Relaxed structures from a DFT study of these cases, among others:
- tricarbonyl(trimethylenemethane)ruthenium adsorbed on a full inhibitor layer of benzaldehyde (bound by benzaldehyde → C7H5O* + ½ H2; 2.5 per nm²) on bare Ru(0001)
- the reaction [C7H5O]* + Ru(tmm)(CO)3 → [C7H5O]Ru(tmm)(CO)2* + CO (Ru(tmm)(CO)3 = tricarbonyl(trimethylenemethane)ruthenium) at a full inhibitor layer of benzaldehyde (bound by benzaldehyde → C7H5O* + ½ H2; 2.5 per nm²) on bare Ru(0001)
- the reaction Ru(tmm)(CO)3 → C7H5O3Ru* + H* (by C-H scission; Ru(tmm)(CO)3 = tricarbonyl(trimethylenemethane)ruthenium) at a full inhibitor layer of benzaldehyde (bound by benzaldehyde → C7H5O* + ½ H2; 2.5 per nm²) on bare Ru(0001)
- the reaction Ru(tmm)(CO)3 → Ru(tmm)(CO)2* + CO* (Ru(tmm)(CO)3 = tricarbonyl(trimethylenemethane)ruthenium) at a full inhibitor layer of benzaldehyde (bound by benzaldehyde → C7H5O* + ½ H2; 2.5 per nm²) on bare Ru(0001)
- tricarbonyl(trimethylenemethane)ruthenium adsorbed on a full inhibitor layer of benzaldehyde (bound by benzaldehyde → C7H5O* + ½ H2; 2.5 per nm²), less one molecule per cell, on bare Ru(0001)
- the reaction Ru(tmm)(CO)3 → Ru(tmm)(CO)2* + CO* (Ru(tmm)(CO)3 = tricarbonyl(trimethylenemethane)ruthenium) at a full inhibitor layer of benzaldehyde (bound by benzaldehyde → C7H5O* + ½ H2; 2.5 per nm²), less one molecule per cell, on bare Ru(0001)
- the reaction Ru(tmm)(CO)3 → Ru(tmm)(CO)3* (between the inhibitors; Ru(tmm)(CO)3 = tricarbonyl(trimethylenemethane)ruthenium) at a full inhibitor layer of benzaldehyde (bound by benzaldehyde → C7H5O* + ½ H2; 2.5 per nm²), less one molecule per cell, on bare Ru(0001)
- the reaction Ru(tmm)(CO)3 → C7H5O3Ru* + H* (by C-H scission; Ru(tmm)(CO)3 = tricarbonyl(trimethylenemethane)ruthenium) at a full inhibitor layer of benzaldehyde (bound by benzaldehyde → C7H5O* + ½ H2; 2.5 per nm²), less one molecule per cell, on bare Ru(0001)

They can include metastable forms and reference structures, such as a clean host or a free molecule. Learned potentials proposed many of the starting structures, and made any amorphous part.

A slab (C28H21O6Ru101), relaxed in r2SCAN+rVV10 with the first 50 atoms held:
156
Lattice="13.485 0 0 -6.7425 11.6784 0 0 0 27.5" pbc="T T F"
Ru 0 1.557 6
Ru 2.697 1.557 6
Ru 5.394 1.557 6
Ru 8.091 1.557 6
Ru 10.788 1.557 6
Ru -1.349 3.893 6
Ru 1.348 3.893 6
Ru 4.045 3.893 6
Ru 6.742 3.893 6
Ru 9.439 3.893 6
Ru -2.697 6.229 6
Ru 0 6.229 6
Ru 2.697 6.229 6
Ru 5.394 6.229 6
Ru 8.091 6.229 6
Ru -4.046 8.564 6
Ru -1.349 8.564 6
Ru 1.348 8.564 6
Ru 4.045 8.564 6
Ru 6.742 8.564 6
Ru -5.394 10.9 6
Ru -2.697 10.9 6
Ru 0 10.9 6
Ru 2.697 10.9 6
Ru 5.394 10.9 6
Ru 1.348 0.779 8.126
Ru 4.045 0.779 8.126
Ru 6.742 0.779 8.126
Ru 9.439 0.779 8.126
Ru 12.136 0.779 8.126
Ru 0 3.114 8.126
Ru 2.697 3.114 8.126
Ru 5.394 3.114 8.126
Ru 8.091 3.114 8.126
Ru 10.788 3.114 8.126
Ru -1.349 5.45 8.126
Ru 1.348 5.45 8.126
Ru 4.045 5.45 8.126
Ru 6.742 5.45 8.126
Ru 9.439 5.45 8.126
Ru -2.697 7.786 8.126
Ru 0 7.786 8.126
Ru 2.697 7.786 8.126
Ru 5.394 7.786 8.126
Ru 8.091 7.786 8.126
Ru -4.046 10.121 8.126
Ru -1.349 10.121 8.126
Ru 1.348 10.121 8.126
Ru 4.045 10.121 8.126
Ru 6.742 10.121 8.126
Ru 8.08 1.55 10.213
Ru 0.01 1.565 10.22
Ru 2.703 1.555 10.24
Ru 10.782 1.56 10.243
Ru -1.347 3.897 10.235
Ru 4.055 3.888 10.25
Ru 6.751 3.887 10.243
Ru 9.443 3.897 10.242
Ru -2.696 6.24 10.23
Ru 0.003 6.22 10.249
Ru 2.71 6.227 10.248
Ru 5.39 6.23 10.245
Ru 8.084 6.235 10.24
Ru -4.047 8.56 10.248
Ru 1.349 8.557 10.231
Ru 4.046 8.573 10.249
Ru 6.737 8.572 10.249
Ru 0 10.886 10.25
Ru 5.392 10.912 10.243
Ru 5.387 1.555 10.252
Ru 1.356 3.893 10.258
Ru -1.345 8.561 10.251
Ru -5.389 10.897 10.253
Ru -2.694 10.893 10.263
Ru 2.691 10.898 10.255
Ru 4.071 0.735 12.286
Ru 1.389 0.766 12.27
Ru 6.719 0.751 12.274
Ru 12.167 0.787 12.312
Ru 5.414 3.073 12.322
Ru 8.11 3.082 12.312
Ru 10.779 3.106 12.328
Ru -1.379 5.478 12.34
Ru 4.027 5.481 12.276
Ru 9.43 5.475 12.322
Ru -2.651 7.791 12.298
Ru -0.051 7.774 12.286
Ru 2.714 7.788 12.269
Ru 5.379 7.76 12.283
Ru -4.01 10.141 12.289
Ru -1.378 10.108 12.29
Ru 6.771 10.153 12.32
Ru 9.405 0.791 12.352
Ru 0.04 3.103 12.381
Ru 2.729 3.079 12.396
Ru 1.381 5.47 12.366
Ru 6.735 5.461 12.368
Ru 8.07 7.832 12.364
Ru 1.32 10.063 12.416
Ru 4.018 10.117 12.389
C 7.102 3.704 13.963
C -1.332 4.207 13.963
C 5.382 11.264 13.961
O 6.002 3.16 14.378
O 11.22 3.416 14.381
C 0.06 4.046 14.398
C 7.517 5.049 14.385
C 8.938 5.374 14.445
O 6.379 10.552 14.38
C 3.995 11.046 14.401
C 8.439 0.287 14.507
C 9.838 0.516 14.469
C 2.049 2.586 14.534
C 0.605 2.73 14.517
C 2.897 3.728 14.521
C 2.314 5.056 14.508
C 0.907 5.228 14.477
C 6.519 6.073 14.494
C 9.314 6.743 14.49
C 6.942 7.455 14.481
C 8.329 7.791 14.525
C 2.053 9.504 14.537
C 3.494 9.708 14.515
C 1.167 10.619 14.54
H 7.785 1.096 14.821
H 10.244 1.456 14.825
H 9.619 4.621 14.822
H 5.523 5.824 14.843
H -3.153 6.992 14.779
H 6.245 8.235 14.778
H 2.461 1.646 14.876
H -0.018 1.916 14.865
H 3.921 3.62 14.859
H 2.93 5.88 14.859
H 0.456 6.137 14.855
H 1.674 8.553 14.897
H -4.866 8.767 14.892
H 4.137 8.919 14.888
H 0.158 10.489 14.911
H -3.764 10.707 14.951
H 5.08 0.217 15.088
O -0.907 8.095 15.735
C -3.96 10.926 16
C 4.883 0.423 16.138
C -1.457 8.922 16.312
H -4.966 10.725 16.352
C 3.537 0.303 16.606
H 5.543 1.137 16.616
Ru -2.31 10.263 17.365
C 3.356 0.451 18.014
H 2.378 0.26 18.438
C -3.366 9.038 18.387
H 3.984 1.151 18.551
C -0.854 10.445 18.594
O -4.037 8.328 18.98
O 0.012 10.597 19.325

A slab (C28H21O6Ru101), relaxed in r2SCAN+rVV10 with the first 50 atoms held:
156
Lattice="13.485 0 0 -6.7425 11.6784 0 0 0 27.5" pbc="T T F"
Ru 0 1.557 6
Ru 2.697 1.557 6
Ru 5.394 1.557 6
Ru 8.091 1.557 6
Ru 10.788 1.557 6
Ru -1.349 3.893 6
Ru 1.348 3.893 6
Ru 4.045 3.893 6
Ru 6.742 3.893 6
Ru 9.439 3.893 6
Ru -2.697 6.229 6
Ru 0 6.229 6
Ru 2.697 6.229 6
Ru 5.394 6.229 6
Ru 8.091 6.229 6
Ru -4.046 8.564 6
Ru -1.349 8.564 6
Ru 1.348 8.564 6
Ru 4.045 8.564 6
Ru 6.742 8.564 6
Ru -5.394 10.9 6
Ru -2.697 10.9 6
Ru 0 10.9 6
Ru 2.697 10.9 6
Ru 5.394 10.9 6
Ru 1.348 0.779 8.126
Ru 4.045 0.779 8.126
Ru 6.742 0.779 8.126
Ru 9.439 0.779 8.126
Ru 12.136 0.779 8.126
Ru 0 3.114 8.126
Ru 2.697 3.114 8.126
Ru 5.394 3.114 8.126
Ru 8.091 3.114 8.126
Ru 10.788 3.114 8.126
Ru -1.349 5.45 8.126
Ru 1.348 5.45 8.126
Ru 4.045 5.45 8.126
Ru 6.742 5.45 8.126
Ru 9.439 5.45 8.126
Ru -2.697 7.786 8.126
Ru 0 7.786 8.126
Ru 2.697 7.786 8.126
Ru 5.394 7.786 8.126
Ru 8.091 7.786 8.126
Ru -4.046 10.121 8.126
Ru -1.349 10.121 8.126
Ru 1.348 10.121 8.126
Ru 4.045 10.121 8.126
Ru 6.742 10.121 8.126
Ru 8.08 1.549 10.212
Ru 0.01 1.565 10.22
Ru 2.703 1.555 10.24
Ru 10.782 1.56 10.243
Ru -1.347 3.897 10.236
Ru 6.751 3.887 10.243
Ru 9.443 3.896 10.242
Ru -2.696 6.24 10.229
Ru 0.004 6.219 10.249
Ru 2.711 6.227 10.248
Ru 5.391 6.229 10.245
Ru 8.085 6.234 10.239
Ru -4.047 8.56 10.247
Ru 1.349 8.557 10.231
Ru 4.046 8.573 10.249
Ru 6.737 8.572 10.248
Ru -0.001 10.886 10.249
Ru 5.392 10.912 10.243
Ru 5.387 1.555 10.252
Ru 1.355 3.893 10.257
Ru 4.055 3.887 10.25
Ru -1.345 8.56 10.252
Ru -5.389 10.896 10.252
Ru -2.694 10.892 10.263
Ru 2.691 10.898 10.254
Ru 4.071 0.734 12.286
Ru 1.389 0.766 12.271
Ru 6.72 0.752 12.273
Ru 12.166 0.787 12.312
Ru 5.414 3.073 12.322
Ru 8.109 3.081 12.313
Ru 10.779 3.106 12.327
Ru -1.38 5.478 12.34
Ru 4.028 5.481 12.276
Ru 9.43 5.476 12.321
Ru -2.651 7.79 12.299
Ru -0.052 7.773 12.287
Ru 2.713 7.788 12.269
Ru 5.38 7.76 12.282
Ru -4.011 10.141 12.289
Ru -1.378 10.107 12.291
Ru 6.771 10.154 12.319
Ru 9.404 0.79 12.35
Ru 0.04 3.103 12.38
Ru 2.729 3.078 12.394
Ru 1.382 5.469 12.364
Ru 6.735 5.46 12.367
Ru 8.069 7.832 12.362
Ru 1.32 10.062 12.415
Ru 4.018 10.117 12.388
C 7.103 3.707 13.963
C -1.332 4.209 13.963
C 5.382 11.263 13.96
O 6.002 3.164 14.377
O 11.22 3.417 14.379
C 0.059 4.045 14.4
C 7.519 5.051 14.387
C 8.94 5.375 14.445
O 6.38 10.55 14.378
C 3.996 11.045 14.403
C 8.44 0.285 14.507
C 9.838 0.514 14.469
C 2.039 2.574 14.534
C 0.597 2.727 14.519
C 2.893 3.711 14.523
C 2.318 5.041 14.51
C 0.912 5.222 14.477
C 6.522 6.076 14.495
C 9.317 6.743 14.491
C 6.946 7.457 14.481
C 8.333 7.791 14.522
C 2.054 9.503 14.538
C 3.494 9.707 14.516
C 1.168 10.617 14.54
H 7.785 1.095 14.815
H 10.244 1.455 14.821
H 9.623 4.62 14.816
H 5.525 5.827 14.84
H -3.149 6.991 14.782
H 6.25 8.238 14.775
H 2.445 1.629 14.868
H -0.031 1.914 14.862
H 3.917 3.598 14.86
H 2.938 5.863 14.857
H 0.466 6.135 14.852
H 1.675 8.551 14.895
H -4.863 8.768 14.885
H 4.138 8.918 14.885
H 0.159 10.486 14.91
H 5.068 0.195 15.031
H -3.765 10.665 14.982
O -0.912 8.087 15.762
C -3.94 10.913 16.028
C 4.893 0.432 16.079
C -1.433 8.935 16.335
H -4.935 10.713 16.409
H 5.557 1.169 16.516
C 3.56 0.316 16.582
Ru -2.252 10.31 17.372
C 3.412 0.507 17.988
H 2.447 0.32 18.442
H 4.046 1.23 18.486
C -3.264 9.118 18.475
C -0.756 10.538 18.545
O -3.906 8.433 19.128
O 0.134 10.716 19.24

A slab (C28H21O6Ru101), relaxed in r2SCAN+rVV10 with the first 50 atoms held:
156
Lattice="13.485 0 0 -6.7425 11.6784 0 0 0 27.5" pbc="T T F"
Ru 0 1.557 6
Ru 2.697 1.557 6
Ru 5.394 1.557 6
Ru 8.091 1.557 6
Ru 10.788 1.557 6
Ru -1.349 3.893 6
Ru 1.348 3.893 6
Ru 4.045 3.893 6
Ru 6.742 3.893 6
Ru 9.439 3.893 6
Ru -2.697 6.229 6
Ru 0 6.229 6
Ru 2.697 6.229 6
Ru 5.394 6.229 6
Ru 8.091 6.229 6
Ru -4.046 8.564 6
Ru -1.349 8.564 6
Ru 1.348 8.564 6
Ru 4.045 8.564 6
Ru 6.742 8.564 6
Ru -5.394 10.9 6
Ru -2.697 10.9 6
Ru 0 10.9 6
Ru 2.697 10.9 6
Ru 5.394 10.9 6
Ru 1.348 0.779 8.126
Ru 4.045 0.779 8.126
Ru 6.742 0.779 8.126
Ru 9.439 0.779 8.126
Ru 12.136 0.779 8.126
Ru 0 3.114 8.126
Ru 2.697 3.114 8.126
Ru 5.394 3.114 8.126
Ru 8.091 3.114 8.126
Ru 10.788 3.114 8.126
Ru -1.349 5.45 8.126
Ru 1.348 5.45 8.126
Ru 4.045 5.45 8.126
Ru 6.742 5.45 8.126
Ru 9.439 5.45 8.126
Ru -2.697 7.786 8.126
Ru 0 7.786 8.126
Ru 2.697 7.786 8.126
Ru 5.394 7.786 8.126
Ru 8.091 7.786 8.126
Ru -4.046 10.121 8.126
Ru -1.349 10.121 8.126
Ru 1.348 10.121 8.126
Ru 4.045 10.121 8.126
Ru 6.742 10.121 8.126
Ru -0.003 1.573 10.247
Ru 2.701 1.572 10.248
Ru 10.781 1.55 10.249
Ru -1.345 3.895 10.232
Ru 4.059 3.894 10.242
Ru -2.702 6.233 10.23
Ru -0.002 6.219 10.24
Ru 2.714 6.229 10.243
Ru 8.079 6.23 10.213
Ru -4.035 8.564 10.232
Ru -1.355 8.556 10.24
Ru 1.347 8.554 10.232
Ru 4.045 8.564 10.228
Ru 6.744 8.565 10.239
Ru -5.38 10.881 10.249
Ru -2.697 10.9 10.221
Ru 2.697 10.901 10.247
Ru 5.397 10.911 10.241
Ru 5.403 1.543 10.259
Ru 8.077 1.56 10.255
Ru 1.347 3.897 10.252
Ru 6.757 3.896 10.257
Ru 9.434 3.888 10.251
Ru 5.388 6.229 10.253
Ru 0.006 10.897 10.252
Ru 1.33 0.775 12.274
Ru 4.035 0.758 12.337
Ru 12.172 0.778 12.333
Ru 5.42 3.095 12.318
Ru 10.808 3.087 12.325
Ru -1.382 5.458 12.311
Ru 1.368 5.501 12.344
Ru 4.029 5.458 12.28
Ru 6.697 5.46 12.315
Ru 9.447 5.466 12.288
Ru -2.691 7.771 12.283
Ru -0.054 7.753 12.281
Ru 2.729 7.792 12.264
Ru 5.371 7.758 12.274
Ru 8.102 7.808 12.328
Ru 6.754 10.101 12.286
Ru 6.751 0.751 12.386
Ru 9.42 0.757 12.358
Ru 0.056 3.117 12.395
Ru 2.712 3.14 12.358
Ru 8.113 3.083 12.385
Ru -3.998 10.131 12.393
Ru -1.33 10.084 12.354
Ru 1.355 10.064 12.362
Ru 4.045 10.105 12.358
C 5.345 1.261 13.852
C -1.288 4.21 13.944
C 5.462 11.179 13.962
C -4.237 11.381 13.957
C -1.468 9.29 14.14
C 8.068 4.852 14.333
O 6.377 10.348 14.326
O 1.545 0.314 14.418
O 5.409 2.376 14.428
C 8.169 3.367 14.4
O 11.294 3.397 14.376
C 0.105 4.209 14.405
C 0.812 5.476 14.445
C 6.777 5.468 14.444
C 9.278 5.621 14.415
C 6.719 6.902 14.402
C 9.172 7.056 14.417
C 4.083 10.957 14.385
C 8.526 0.09 14.51
C 9.903 0.397 14.47
C 0.8 2.979 14.535
C 2.253 3 14.526
C 2.954 4.23 14.465
C 2.231 5.479 14.473
C 7.905 7.706 14.48
C 2.241 9.323 14.501
C 3.655 9.591 14.486
C 1.333 10.406 14.518
H 5.779 7.374 14.688
H -3.436 7.62 14.724
O -1.051 8.322 14.74
Ru -2.358 11.089 14.652
H 3.992 4.224 14.771
H 0.254 6.349 14.765
H 2.759 6.366 14.806
H 1.874 8.355 14.828
H 7.827 8.723 14.84
H 4.353 8.842 14.832
H 7.848 0.855 14.863
H 10.261 1.342 14.861
H 0.277 2.103 14.892
H 2.789 2.139 14.883
H 5.962 4.893 14.868
H 10.145 5.151 14.858
H 0.341 10.239 14.882
O 8.245 2.751 15.433
C 3.708 0.679 16.41
H -4.283 10.023 16.419
C -3.201 9.966 16.378
H 2.632 0.774 16.461
H 4.297 1.583 16.502
H -2.756 8.985 16.503
C -1.048 11.031 16.507
H 6.307 0.239 16.624
H -0.563 10.073 16.648
C -2.444 11.117 16.749

A slab (C28H21O6Ru101), relaxed in r2SCAN+rVV10 with the first 50 atoms held:
156
Lattice="13.485 0 0 -6.7425 11.6784 0 0 0 27.5" pbc="T T F"
Ru 0 1.557 6
Ru 2.697 1.557 6
Ru 5.394 1.557 6
Ru 8.091 1.557 6
Ru 10.788 1.557 6
Ru -1.349 3.893 6
Ru 1.348 3.893 6
Ru 4.045 3.893 6
Ru 6.742 3.893 6
Ru 9.439 3.893 6
Ru -2.697 6.229 6
Ru 0 6.229 6
Ru 2.697 6.229 6
Ru 5.394 6.229 6
Ru 8.091 6.229 6
Ru -4.046 8.564 6
Ru -1.349 8.564 6
Ru 1.348 8.564 6
Ru 4.045 8.564 6
Ru 6.742 8.564 6
Ru -5.394 10.9 6
Ru -2.697 10.9 6
Ru 0 10.9 6
Ru 2.697 10.9 6
Ru 5.394 10.9 6
Ru 1.348 0.779 8.126
Ru 4.045 0.779 8.126
Ru 6.742 0.779 8.126
Ru 9.439 0.779 8.126
Ru 12.136 0.779 8.126
Ru 0 3.114 8.126
Ru 2.697 3.114 8.126
Ru 5.394 3.114 8.126
Ru 8.091 3.114 8.126
Ru 10.788 3.114 8.126
Ru -1.349 5.45 8.126
Ru 1.348 5.45 8.126
Ru 4.045 5.45 8.126
Ru 6.742 5.45 8.126
Ru 9.439 5.45 8.126
Ru -2.697 7.786 8.126
Ru 0 7.786 8.126
Ru 2.697 7.786 8.126
Ru 5.394 7.786 8.126
Ru 8.091 7.786 8.126
Ru -4.046 10.121 8.126
Ru -1.349 10.121 8.126
Ru 1.348 10.121 8.126
Ru 4.045 10.121 8.126
Ru 6.742 10.121 8.126
Ru 8.08 1.57 10.249
Ru -1.345 3.896 10.244
Ru 4.045 3.887 10.235
Ru 6.76 3.895 10.247
Ru 9.434 3.894 10.249
Ru -2.697 6.24 10.236
Ru -0.003 6.222 10.246
Ru 2.71 6.23 10.238
Ru 5.386 6.227 10.249
Ru 8.08 6.23 10.211
Ru 1.348 8.546 10.235
Ru -4.042 8.557 10.219
Ru -1.361 8.551 10.241
Ru 4.04 8.562 10.227
Ru 6.741 8.563 10.237
Ru -5.396 10.897 10.232
Ru -2.695 10.898 10.225
Ru 0.002 10.907 10.247
Ru 2.7 10.906 10.233
Ru 5.392 10.91 10.237
Ru 5.393 1.547 10.277
Ru 0.004 1.571 10.25
Ru 2.712 1.562 10.256
Ru 10.783 1.552 10.251
Ru 1.354 3.893 10.259
Ru 1.345 0.755 12.282
Ru 9.423 0.758 12.346
Ru 12.169 0.768 12.331
Ru 5.41 3.138 12.317
Ru 10.801 3.089 12.326
Ru -1.373 5.437 12.322
Ru 4.025 5.449 12.269
Ru 6.686 5.454 12.321
Ru 9.449 5.47 12.297
Ru -0.04 7.764 12.307
Ru 2.719 7.791 12.268
Ru 5.367 7.756 12.27
Ru 8.097 7.8 12.317
Ru -4.027 10.132 12.327
Ru -1.345 10.138 12.309
Ru 1.345 10.081 12.312
Ru 6.746 10.1 12.28
Ru 4.076 0.75 12.418
Ru 6.763 0.783 12.38
Ru 0.056 3.108 12.391
Ru 2.713 3.128 12.404
Ru 8.115 3.08 12.385
Ru 1.378 5.485 12.352
Ru -2.72 7.798 12.366
Ru 4.033 10.103 12.35
C 5.344 1.543 13.747
C -1.564 8.745 13.843
C -1.277 4.182 13.956
C -4.293 11.157 14.047
C 5.415 11.17 13.962
C 8.042 4.791 14.332
O 6.331 10.336 14.317
O 1.547 0.232 14.399
C 8.188 3.312 14.397
O 11.292 3.377 14.375
C 0.116 4.134 14.418
C 6.738 5.38 14.449
C 9.238 5.579 14.426
C 6.649 6.811 14.382
C 9.1 7.006 14.444
O -0.672 8.053 14.408
C 4.036 10.937 14.382
C 8.456 0.026 14.472
C 9.833 0.361 14.457
C 0.777 2.886 14.549
C 2.97 4.077 14.497
C 2.277 5.347 14.49
C 0.862 5.379 14.466
C 7.826 7.638 14.46
C 2.219 9.273 14.466
C 3.625 9.567 14.48
C 1.284 10.336 14.464
C 2.228 2.871 14.569
H 5.699 7.264 14.671
Ru -2.586 10.456 14.666
H 7.756 0.779 14.818
O 5.452 2.029 14.848
H 3.998 4.045 14.836
H 2.821 6.223 14.828
H 0.329 6.26 14.792
H -3.533 7.592 14.76
H 1.86 8.292 14.767
H 7.728 8.65 14.831
H 4.333 8.826 14.825
H 0.27 10.137 14.754
H 10.164 1.304 14.874
H 0.228 2.017 14.885
H 2.73 1.996 14.948
H 5.938 4.788 14.876
H 10.11 5.119 14.868
O 8.318 2.691 15.42
C -3.145 9.277 16.44
C -1.097 10.544 16.375
H -0.566 11.486 16.448
C -3.192 11.676 16.44
H 4.073 0.947 16.455
H -2.593 8.348 16.534
H -0.516 9.635 16.472
H 2.479 0.017 16.591
H -4.214 9.218 16.605
C -2.465 10.497 16.745

A slab (C28H21O6Ru101), relaxed in r2SCAN+rVV10 with the first 50 atoms held:
156
Lattice="13.485 0 0 -6.7425 11.6784 0 0 0 27.5" pbc="T T F"
Ru 0 1.557 6
Ru 2.697 1.557 6
Ru 5.394 1.557 6
Ru 8.091 1.557 6
Ru 10.788 1.557 6
Ru -1.349 3.893 6
Ru 1.348 3.893 6
Ru 4.045 3.893 6
Ru 6.742 3.893 6
Ru 9.439 3.893 6
Ru -2.697 6.229 6
Ru 0 6.229 6
Ru 2.697 6.229 6
Ru 5.394 6.229 6
Ru 8.091 6.229 6
Ru -4.046 8.564 6
Ru -1.349 8.564 6
Ru 1.348 8.564 6
Ru 4.045 8.564 6
Ru 6.742 8.564 6
Ru -5.394 10.9 6
Ru -2.697 10.9 6
Ru 0 10.9 6
Ru 2.697 10.9 6
Ru 5.394 10.9 6
Ru 1.348 0.779 8.126
Ru 4.045 0.779 8.126
Ru 6.742 0.779 8.126
Ru 9.439 0.779 8.126
Ru 12.136 0.779 8.126
Ru 0 3.114 8.126
Ru 2.697 3.114 8.126
Ru 5.394 3.114 8.126
Ru 8.091 3.114 8.126
Ru 10.788 3.114 8.126
Ru -1.349 5.45 8.126
Ru 1.348 5.45 8.126
Ru 4.045 5.45 8.126
Ru 6.742 5.45 8.126
Ru 9.439 5.45 8.126
Ru -2.697 7.786 8.126
Ru 0 7.786 8.126
Ru 2.697 7.786 8.126
Ru 5.394 7.786 8.126
Ru 8.091 7.786 8.126
Ru -4.046 10.121 8.126
Ru -1.349 10.121 8.126
Ru 1.348 10.121 8.126
Ru 4.045 10.121 8.126
Ru 6.742 10.121 8.126
Ru 0.003 1.574 10.25
Ru 8.086 1.572 10.246
Ru -1.345 3.897 10.243
Ru 4.05 3.887 10.236
Ru 9.433 3.893 10.249
Ru -2.696 6.241 10.229
Ru -0.004 6.222 10.245
Ru 2.711 6.228 10.241
Ru 8.08 6.227 10.212
Ru 1.348 8.545 10.234
Ru -4.038 8.558 10.234
Ru -1.356 8.558 10.244
Ru 4.041 8.563 10.226
Ru 6.74 8.565 10.235
Ru -5.39 10.897 10.243
Ru -2.707 10.894 10.213
Ru 0.005 10.907 10.244
Ru 2.703 10.905 10.235
Ru 5.394 10.911 10.236
Ru 2.715 1.564 10.267
Ru 5.385 1.551 10.267
Ru 10.783 1.555 10.251
Ru 1.358 3.89 10.265
Ru 6.755 3.903 10.257
Ru 5.385 6.229 10.253
Ru 1.328 0.768 12.283
Ru 6.762 0.788 12.291
Ru 9.426 0.762 12.34
Ru 12.165 0.769 12.332
Ru 5.414 3.098 12.286
Ru 10.8 3.094 12.326
Ru -1.377 5.447 12.319
Ru 4.024 5.452 12.274
Ru 6.685 5.456 12.326
Ru 9.45 5.475 12.295
Ru -0.045 7.765 12.307
Ru 2.722 7.792 12.268
Ru 5.365 7.76 12.27
Ru 8.09 7.802 12.314
Ru 1.348 10.077 12.316
Ru 6.74 10.099 12.28
Ru -1.335 10.157 12.298
Ru 0.052 3.112 12.395
Ru 2.725 3.126 12.418
Ru 8.093 3.073 12.388
Ru 1.373 5.489 12.352
Ru -2.718 7.81 12.366
Ru -4.037 10.125 12.361
Ru 4.032 10.105 12.354
Ru 4.104 0.772 12.456
C -1.588 8.887 13.839
C -1.291 4.207 13.956
C -4.378 11.186 14.019
C 5.399 11.162 13.962
C 4.905 1.033 14.219
C 8.016 4.794 14.327
O 6.308 10.316 14.316
O 1.475 0.246 14.414
C 8.126 3.31 14.398
O 11.288 3.393 14.379
C 0.102 4.168 14.414
C 9.229 5.559 14.42
C 6.667 6.842 14.385
C 9.123 6.989 14.432
O -0.759 8.154 14.438
C 4.02 10.941 14.385
C 8.444 0.041 14.453
C 9.822 0.371 14.453
C 2.957 4.082 14.509
C 0.858 5.407 14.461
C 2.276 5.36 14.488
C 6.726 5.409 14.451
C 7.859 7.646 14.458
C 2.193 9.285 14.472
C 3.601 9.573 14.482
C 1.264 10.354 14.465
C 0.751 2.914 14.551
C 2.201 2.885 14.578
H 5.728 7.317 14.673
H -3.491 7.552 14.743
Ru -2.565 10.697 14.666
H 7.742 0.803 14.775
H 2.827 6.233 14.823
H 0.332 6.295 14.787
H 1.831 8.309 14.784
H 7.777 8.66 14.828
H 4.305 8.83 14.831
H 0.253 10.164 14.765
H 10.154 1.314 14.871
O 5.401 1.858 14.928
H 0.191 2.056 14.896
H 3.982 4.046 14.86
H 5.913 4.838 14.884
H 10.091 5.082 14.863
H 2.679 2.006 14.977
O 8.222 2.693 15.43
H -2.526 8.453 16.411
C -3.123 9.357 16.361
C -1.141 10.706 16.441
C 3.439 0.063 16.532
H -4.194 9.242 16.475
H -0.534 9.811 16.499
H 2.363 0.003 16.631
H -0.64 11.658 16.579
H 3.893 1.036 16.671
C -2.518 10.585 16.759
